Relaxed surfaces of Hf5Ge4 (Pnma)

Miller indices refer to the conventional cell with roughly a = 7.0 Å, b = 13.4 Å, c = 7.1 Å. A slab's termination, or an adsorbate's site, needn't be the most stable one. Unless it was free, the lattice is the bulk crystal's, which may come from another functional.

A (010) slab with F added as an adsorbate (FGe16Hf20), relaxed in r2SCAN with the first 18 atoms held:
37
Lattice="7.0262 0 0 0 7.1046 0 0 0 27.3174" pbc="T T F"
Ge 4.872 3.585 6.241
Ge 1.359 7.072 6.241
Hf 3.599 1.307 7.173
Hf 0.086 2.246 7.173
Hf 2.572 4.754 7.166
Hf 6.085 5.903 7.166
Ge 0.408 4.431 8.97
Ge 3.921 6.226 8.97
Hf 1.299 0.016 9.094
Ge 5.747 0.974 9.088
Ge 2.234 2.578 9.088
Hf 4.812 3.537 9.094
Hf 2.505 4.781 10.747
Hf 6.018 5.875 10.747
Hf 3.627 1.243 11.108
Hf 0.114 2.31 11.108
Ge 4.891 3.773 11.869
Ge 1.378 6.884 11.869
Ge 5.667 0.219 12.953
Ge 2.15 3.33 12.95
Hf 6.921 4.796 13.699
Hf 3.41 5.867 13.691
Hf 1.028 1.228 14.075
Hf 4.537 2.324 14.074
Hf 2.221 3.574 15.734
Ge 4.79 4.538 15.71
Ge 1.282 6.117 15.715
Hf 5.745 7.087 15.737
Ge 3.129 0.877 15.842
Ge 6.644 2.659 15.846
Hf 4.514 2.431 17.639
Hf 6.878 4.805 17.63
Hf 1.018 1.16 17.73
Hf 3.429 5.826 17.703
Ge 5.67 0.057 18.557
Ge 2.148 3.501 18.564
F 2.127 6.961 18.92
